Relaxed surfaces of SiS2 (I-42d)

Miller indices refer to the conventional cell with roughly a = 5.4 Å, c = 8.7 Å. A slab's termination, or an adsorbate's site, needn't be the most stable one. Unless it was free, the lattice is the bulk crystal's, which may come from another functional.

A (301) slab (32 S and 16 Si atoms), relaxed in r2SCAN+rVV10 with the first 18 atoms held:
48
Lattice="5.4624 0 0 0 26.7416 0 0 0 20.8496" pbc="T T F"
S 1.366 5.032 9.223
S 4.097 18.402 9.223
S 4.235 7.195 9.534
S 1.503 20.566 9.534
S 1.366 9.359 9.844
S 4.097 22.73 9.844
Si 2.731 3.713 10.202
Si 0 17.084 10.202
S 3.959 11.466 10.425
S 1.228 24.837 10.425
Si 0 5.849 10.648
Si 2.731 19.219 10.648
S 4.097 0.203 11.005
S 1.366 13.574 11.005
S 1.503 2.366 11.316
S 4.235 15.737 11.316
S 4.097 4.53 11.627
S 1.366 17.901 11.627
S 1.019 7.882 6.701
S 3.919 9.919 7.433
S 1.687 12.429 7.69
S 4.264 25.738 7.702
S 1.429 23.385 7.787
S 1.54 0.527 8.104
Si 5.352 8.448 8.194
Si 0.756 25.306 8.401
S 1.296 16.177 8.623
S 3.938 2.69 8.659
Si 2.659 10.898 8.808
S 4.35 13.866 8.761
Si 3.508 0.601 8.899
Si 0.96 14.079 8.968
Si 1.958 22.628 9.869
Si 4.69 13.675 10.981
Si 3.691 22.224 11.881
Si 0.776 8.961 11.95
Si 5.391 25.405 12.041
S 1.618 22.438 12.089
S 1.206 6.871 12.191
S 4.028 20.126 12.227
Si 3.488 10.997 12.449
Si 2.621 1.114 12.655
S 4.272 9.035 12.746
S 1.533 10.565 13.148
S 4.161 12.918 13.062
S 4.418 23.874 13.16
S 1.188 26.384 13.417
S 3.75 1.68 14.148

A (301) slab with H added as an adsorbate (1 H, 32 S and 16 Si atoms, net moment 1 μB), relaxed in r2SCAN+rVV10 with the first 25 atoms held:
49
Lattice="5.4624 0 0 0 26.7416 0 0 0 20.8496" pbc="T T F"
S 1.019 7.882 5.451
S 3.919 9.919 6.183
S 1.687 12.429 6.44
S 1.429 23.385 6.537
S 4.264 25.738 6.452
S 1.54 0.527 6.854
Si 5.352 8.448 6.944
Si 0.756 25.306 7.151
S 3.938 2.69 7.409
S 1.296 16.177 7.373
S 4.35 13.866 7.511
Si 3.508 0.601 7.649
Si 2.659 10.898 7.558
Si 0.96 14.079 7.718
S 1.366 5.032 7.973
S 4.097 18.402 7.973
S 4.235 7.195 8.284
S 1.503 20.566 8.284
S 1.366 9.359 8.594
Si 1.958 22.628 8.619
S 4.097 22.73 8.594
Si 2.731 3.713 8.952
Si 0 17.084 8.952
S 3.959 11.466 9.175
S 1.228 24.837 9.175
Si 0.06 5.953 9.396
Si 2.793 19.319 9.457
S 1.304 13.472 9.725
S 4.077 26.731 9.696
Si 4.649 13.791 9.766
S 1.543 2.353 10.14
S 4.334 15.842 10.333
S 4.106 4.648 10.381
S 1.423 17.922 10.381
Si 3.77 22.232 10.649
Si 0.768 9.022 10.704
S 1.24 6.938 10.949
S 1.706 22.437 10.862
S 4.11 20.133 10.994
Si 0.089 25.32 11.01
Si 2.77 0.909 11.169
Si 3.474 11.032 11.188
S 4.268 9.07 11.511
S 4.122 12.956 11.816
H 4.663 2.476 11.944
S 1.526 10.606 11.911
S 4.58 23.691 12.051
S 1.635 26.221 12.27
S 3.938 1.672 12.754

A (301) slab (32 S and 16 Si atoms), relaxed in r2SCAN+rVV10 with the first 25 atoms held:
48
Lattice="5.4624 0 0 0 26.7416 0 0 0 20.8496" pbc="T T F"
S 1.019 7.882 5.451
S 3.919 9.919 6.183
S 1.687 12.429 6.44
S 1.429 23.385 6.537
S 4.264 25.738 6.452
S 1.54 0.527 6.854
Si 5.352 8.448 6.944
Si 0.756 25.306 7.151
S 3.938 2.69 7.409
S 1.296 16.177 7.373
S 4.35 13.866 7.511
Si 3.508 0.601 7.649
Si 2.659 10.898 7.558
Si 0.96 14.079 7.718
S 1.366 5.032 7.973
S 4.097 18.402 7.973
S 4.235 7.195 8.284
S 1.503 20.566 8.284
S 1.366 9.359 8.594
Si 1.958 22.628 8.619
S 4.097 22.73 8.594
Si 2.731 3.713 8.952
Si 0 17.084 8.952
S 3.959 11.466 9.175
S 1.228 24.837 9.175
Si 0.043 5.93 9.397
Si 2.796 19.326 9.46
S 1.305 13.477 9.725
S 3.949 0.159 9.803
Si 4.647 13.777 9.765
S 1.422 2.396 10.015
S 4.341 15.843 10.331
S 4.105 4.615 10.382
S 1.421 17.941 10.386
Si 3.701 22.281 10.644
Si 0.762 9.005 10.703
S 1.629 22.447 10.847
Si 5.358 25.447 10.769
S 1.231 6.925 10.947
S 4.099 20.197 11.005
Si 3.47 11.022 11.189
Si 2.496 1.194 11.433
S 4.261 9.064 11.509
S 4.115 12.954 11.812
S 1.518 10.6 11.903
S 4.436 23.906 11.919
S 1.096 26.442 12.183
S 3.635 1.808 12.896

A (301) slab (32 S and 16 Si atoms), relaxed in HSE06+D4 with the first 25 atoms held:
48
Lattice="5.4624 0 0 0 26.7416 0 0 0 20.8496" pbc="T T F"
S 1.019 7.882 5.451
S 3.919 9.919 6.183
S 1.687 12.429 6.44
S 1.429 23.385 6.537
S 4.264 25.738 6.452
S 1.54 0.527 6.854
Si 5.352 8.448 6.944
Si 0.756 25.306 7.151
S 3.938 2.69 7.409
S 1.296 16.177 7.373
S 4.35 13.866 7.511
Si 3.508 0.601 7.649
Si 2.659 10.898 7.558
Si 0.96 14.079 7.718
S 1.366 5.032 7.973
S 4.097 18.402 7.973
S 4.235 7.195 8.284
S 1.503 20.566 8.284
S 1.366 9.359 8.594
Si 1.958 22.628 8.619
S 4.097 22.73 8.594
Si 2.731 3.713 8.952
Si 0 17.084 8.952
S 3.959 11.466 9.175
S 1.228 24.837 9.175
Si 0.042 5.931 9.389
Si 2.798 19.331 9.451
S 1.296 13.468 9.714
Si 4.643 13.78 9.748
S 3.905 0.12 9.782
S 1.408 2.377 9.964
S 4.34 15.839 10.315
S 4.105 4.616 10.373
S 1.422 17.944 10.372
Si 3.702 22.282 10.632
Si 0.747 9.013 10.679
Si 5.335 25.442 10.731
S 1.629 22.451 10.823
S 1.22 6.939 10.93
S 4.097 20.202 10.991
Si 3.455 11.025 11.17
Si 2.451 1.192 11.404
S 4.25 9.073 11.483
S 4.1 12.958 11.781
S 1.503 10.608 11.871
S 4.44 23.901 11.896
S 1.058 26.443 12.148
S 3.609 1.822 12.837

A (301) slab with H added as an adsorbate (1 H, 32 S and 16 Si atoms, net moment 1 μB), relaxed in HSE06+D4 with the first 25 atoms held:
49
Lattice="5.4624 0 0 0 26.7416 0 0 0 20.8496" pbc="T T F"
S 1.019 7.882 5.451
S 3.919 9.919 6.183
S 1.687 12.429 6.44
S 1.429 23.385 6.537
S 4.264 25.738 6.452
S 1.54 0.527 6.854
Si 5.352 8.448 6.944
Si 0.756 25.306 7.151
S 3.938 2.69 7.409
S 1.296 16.177 7.373
S 4.35 13.866 7.511
Si 3.508 0.601 7.649
Si 2.659 10.898 7.558
Si 0.96 14.079 7.718
S 1.366 5.032 7.973
S 4.097 18.402 7.973
S 4.235 7.195 8.284
S 1.503 20.566 8.284
S 1.366 9.359 8.594
Si 1.958 22.628 8.619
S 4.097 22.73 8.594
Si 2.731 3.713 8.952
Si 0 17.084 8.952
S 3.959 11.466 9.175
S 1.228 24.837 9.175
Si 0.06 5.955 9.386
Si 2.792 19.32 9.446
S 4.03 26.73 9.649
S 1.296 13.462 9.714
Si 4.645 13.788 9.748
S 1.521 2.357 10.11
S 4.333 15.835 10.315
S 4.099 4.659 10.37
S 1.424 17.923 10.368
Si 3.78 22.222 10.636
Si 0.751 9.033 10.68
S 1.717 22.441 10.841
S 1.23 6.954 10.93
S 4.108 20.13 10.977
Si 0.107 25.274 11.023
Si 2.745 0.904 11.115
Si 3.459 11.035 11.17
S 4.254 9.08 11.487
S 4.108 12.959 11.787
H 4.616 2.499 11.857
S 1.509 10.615 11.879
S 4.61 23.634 12.06
S 1.657 26.199 12.245
S 3.948 1.659 12.674
